Relaxed structures: P4/nmm BiOI(001) on P4/nmm ThOTe(001)

1 cell of BiOI(001) on 1 of ThOTe(001), with [010] along [100]; the film is strained by +3.4% and +3.4% in the plane and −3.3% along its normal. The learned potential PET-MAD placed the film on the substrate, for up to three pairs of terminations. DFT then relaxed up to 6 Å on each side of the interface, with the rest of the substrate held and the rest of the film rigid, and the same atoms of each slab alone.

The interface (4 Bi, 4 I, 10 O, 6 Te and 6 Th atoms), relaxed in r2SCAN+rVV10:
30
Lattice="4.1307 0 0 0 4.1307 0 0 0 51.84" pbc="T T F"
Te 2.063 0 6.753
Th 4.127 2.065 8.304
O 2.065 2.066 9.547
O 0 4.13 9.545
Th 2.063 0.001 10.814
Te 0 2.065 12.282
Te 2.065 0 14.41
Th 0 2.065 15.898
O 0 0 17.179
O 2.065 2.065 17.179
Th 2.065 0 18.46
Te 0 2.065 19.948
Te 2.065 0 22.076
Th 0 2.065 23.554
O 0 0 24.829
O 2.066 2.065 24.828
Th 2.065 0 26.091
Te 4.13 2.065 27.651
I 2.063 4.129 30.466
Bi 4.12 2.05 32.235
O 2.061 2.054 33.397
O 4.121 4.125 33.396
Bi 2.054 4.118 34.553
I 4.121 2.054 36.336
I 2.058 4.12 39.367
Bi 4.12 2.054 41.151
O 2.057 2.054 42.313
O 4.124 4.117 42.31
Bi 2.047 4.114 43.471
I 0 2.059 45.268

The strained slab of P4/nmm BiOI(001) alone (4 Bi, 4 I and 4 O atoms), relaxed in r2SCAN+rVV10:
12
Lattice="4.1307 0 0 0 4.1307 0 0 0 28" pbc="T T F"
I 2.085 4.119 6.58
Bi 4.098 2.036 8.384
O 2.064 2.046 9.543
O 4.119 4.115 9.543
Bi 2.052 4.113 10.704
I 4.119 2.049 12.487
I 2.055 4.115 15.518
Bi 4.117 2.048 17.302
O 2.054 2.049 18.465
O 4.121 4.112 18.462
Bi 2.044 4.109 19.622
I 4.129 2.054 21.42
